Relaxed surfaces of TaVC (P3m1)

Miller indices refer to the conventional cell with roughly a = 3.0 Å, c = 4.7 Å. A slab's termination, or an adsorbate's site, needn't be the most stable one. Unless it was free, the lattice is the bulk crystal's, which may come from another functional.

A (01-11) slab with N added as an adsorbate (C8NTa8V8), relaxed in RPBE with the first 12 atoms held:
25
Lattice="1.5199 5.445 0 -6.0796 0 0 0 0 22.1919" pbc="T T F"
C -3.04 3.862 6.288
C 0 3.862 6.288
V -4.56 2.55 6.428
V -1.52 2.55 6.428
Ta -4.56 5.373 6.596
Ta -1.52 5.373 6.596
V -3.04 3.771 8.504
V 0 3.771 8.504
C -4.56 5.151 8.745
C -1.52 5.151 8.745
Ta -4.56 1.271 8.883
Ta -1.52 1.271 8.883
V -4.554 5.058 10.813
V -1.532 5.05 10.817
C -4.565 1.005 11.033
C -1.518 1.004 11.017
Ta -3.044 2.582 11.162
Ta 0.003 2.579 11.169
V -1.513 0.933 12.986
V -4.582 0.906 13.105
C -3.031 2.217 13.344
C -0.005 2.243 13.443
Ta -4.524 3.797 13.473
Ta -1.541 3.812 13.485
N -3.039 4.904 14.304

A (01-11) slab with N added as an adsorbate (C8NTa8V8), relaxed in RPBE with the first 12 atoms held:
25
Lattice="1.5199 5.445 0 -6.0796 0 0 0 0 22.1919" pbc="T T F"
C -3.04 2.262 6.227
C 0 2.262 6.227
Ta -4.56 3.799 6.28
Ta -1.52 3.799 6.28
V -4.56 0.94 6.629
V -1.52 0.94 6.629
Ta -3.04 2.544 8.504
Ta 0 2.544 8.504
C -4.56 0.979 8.642
C -1.52 0.979 8.642
V -4.56 5.044 8.883
V -1.52 5.044 8.883
Ta -1.516 1.244 10.797
Ta -4.565 1.255 10.789
C -4.561 5.137 10.965
C -1.519 5.148 10.962
V -3.035 3.764 11.13
V -0.01 3.771 11.148
Ta -4.527 5.323 13.139
V -1.504 2.536 13.181
C -3.032 3.734 13.24
Ta -1.552 5.356 13.151
V -4.598 2.48 13.325
C -0.01 3.846 13.383
N -4.537 0.914 14.217
